Computed properties of Nb5Cr4Fe (P4/mmm)

The starting structure is a guess, made by putting other elements into a known structure and scaling its cell.

We optimised the atoms and lattice with plane-wave r2SCAN in our DFT code, keeping the symmetry. We then ran the hybrid HSE06 (our DFT code) on the result. For comparison we relaxed it with PBEsol (our DFT code) and the machine-learned potential PET-OMat-S.

Computing times, on virtual CPUs of a shared AMD EPYC server
Method | k-points | One run
r2SCAN (our DFT code) | 11×11×2 | 91 s on 2 CPUs
r2SCAN (VASP) | 11×11×2 | not given
PBEsol (our DFT code) | 11×11×2 | 77 s on 1 CPU
r2SCAN+rVV10 (our DFT code) | 11×11×2 | 71 s on 1 CPU
HSE06 (our DFT code) | 10×10×2 | 59 s on 12 CPUs
HSE03 (our DFT code) | 10×10×2 | 76 s on 12 CPUs
PET-OMat-S | n/a | under 1 s on 1 CPU
PBEsol+DMFT (w2dynamics) | 12×12×2 | not given
One run is the wall time to compute the 10-atom cell from scratch, at fixed geometry with those k-points, plus any analysis of its bands, orbitals and charges, which differs between methods. DMFT's k-points and times are for primitive cells, which can have fewer atoms, and one run covers its bands and all the iterations of its loop.

r2SCAN tends to overstate a metal's moments. HSE06 tends to make a metal's bands too wide and its moments too large, so a GGA is often nearer to measurement. The density of states is a broadened average over interpolated bands, and can be 20% or more from the value at the Fermi level itself. The spins were started parallel, and another order may lie lower.

The crystal is tetragonal, P4/mmm (No. 123), with a = 3.099 Å, c = 15.424 Å. Its sites are Cr 2h (1/2, 1/2, 0.1005), 2h (1/2, 1/2, 0.3025); Fe 1d (1/2, 1/2, 1/2); Nb 1a (0, 0, 0), 2g (0, 0, 0.2020), 2g (0, 0, 0.4008).

Property | Method and value
Formation energy (eV/atom) | r2SCAN gives 0.138, PBEsol gives 0.016, PET-OMat-S gives 0.037
Spin moment per atom (μB) | r2SCAN gives 0.30, HSE06 gives 0.35, PBEsol gives 0.04
Volume per atom (Å³) | r2SCAN gives 14.82, PBEsol gives 14.24, PET-OMat-S gives 14.84
Bulk modulus (GPa) | PBEsol gives 222, PET-OMat-S gives 192
Density of states at E_F (states/eV per atom) | r2SCAN gives 0.83, HSE06 gives 0.75, PBEsol gives 0.75
Shear modulus (GPa) | PBEsol gives 68, PET-OMat-S gives 50
Debye temperature from elasticity (K) | PBEsol gives 391, PET-OMat-S gives 338

It has no band gap in r2SCAN, and the states at the Fermi level are mainly Cr d and Nb d. It has none in HSE06 or HSE03 either. Dynamical mean-field theory (PBEsol+DMFT in w2dynamics; U = 4.5 eV and J = 0.7 eV on Cr d; U = 6.6 eV and J = 0.82 eV on Fe d; U = 3 eV and J = 0.48 eV on Nb d) describes the paramagnet at 600 K. Such results depend on U and J. The paramagnet is a Fermi liquid. It has a mass enhancement of 1.4 and no large unscreened d moment.

At 0 K, PBEsol finds no imaginary vibration at the zone centre. In r2SCAN it is unstable against its elements.